Relaxed surfaces of BaMgPt2O6 (P63/mcm)

Miller indices refer to the conventional cell with roughly a = 5.2 Å, c = 12.6 Å. A slab's termination, or an adsorbate's site, needn't be the most stable one. Unless it was free, the lattice is the bulk crystal's, which may come from another functional.

A (0001) slab (4 Ba, 4 Mg, 24 O and 8 Pt atoms), relaxed in r2SCAN:
40
Lattice="5.2506 0 0 0 9.0943 0 0 0 28.3505" pbc="T T F"
Ba 0.07 0 8.329
O 1.716 2.879 9.93
O 4.505 4.547 9.889
O 1.716 6.215 9.93
O 4.35 1.467 10.026
O 4.35 7.628 10.026
O 1.731 0 10.079
Mg 2.639 4.547 10.65
Pt 0.009 3.03 10.989
Pt 0.009 6.064 10.989
Pt 2.612 1.515 11.099
Pt 2.612 7.579 11.099
Mg 5.218 0 11.288
O 0.895 4.547 11.942
O 3.501 3.068 12.009
O 3.501 6.026 12.009
O 3.44 0 12.233
O 0.891 1.585 12.158
O 0.891 7.509 12.158
Ba 2.601 4.547 13.965
Ba 5.226 0 14.386
O 0.815 4.547 16.117
O 3.516 2.962 16.193
O 3.516 6.132 16.193
O 0.876 1.479 16.342
O 0.876 7.615 16.342
O 3.52 0 16.408
Mg 2.593 4.547 17.063
Pt 5.237 3.032 17.252
Pt 5.237 6.062 17.252
Pt 2.634 1.517 17.362
Pt 2.634 7.577 17.362
Mg 0.014 0 17.701
O 1.724 3.08 18.324
O 4.356 4.547 18.272
O 1.724 6.014 18.324
O 4.342 1.668 18.42
O 4.342 7.426 18.42
O 1.88 0 18.462
Ba 2.695 4.547 20.021

A (0001) slab (2 Ba, 2 Mg, 12 O and 4 Pt atoms), relaxed in r2SCAN with the first 7 atoms held:
20
Lattice="5.2506 0 0 -2.6253 4.5472 0 0 0 26.2704" pbc="T T F"
Ba 0 0 12.095
O 1.781 0 14.175
O -0.89 1.542 14.175
O 1.735 3.005 14.175
Mg 0 0 15.233
Pt 2.625 1.516 15.233
Pt 0 3.031 15.233
O 3.364 0 8.153
O 0.943 1.634 8.153
O -1.682 2.913 8.153
Mg 0 0 8.803
Pt 2.625 1.516 9.183
Pt 0 3.031 9.183
O 1.726 0 10.199
O -0.863 1.494 10.199
O 1.762 3.053 10.199
O 3.489 0 16.319
O 0.881 1.526 16.319
O -1.744 3.021 16.319
Ba 0 0 18.232
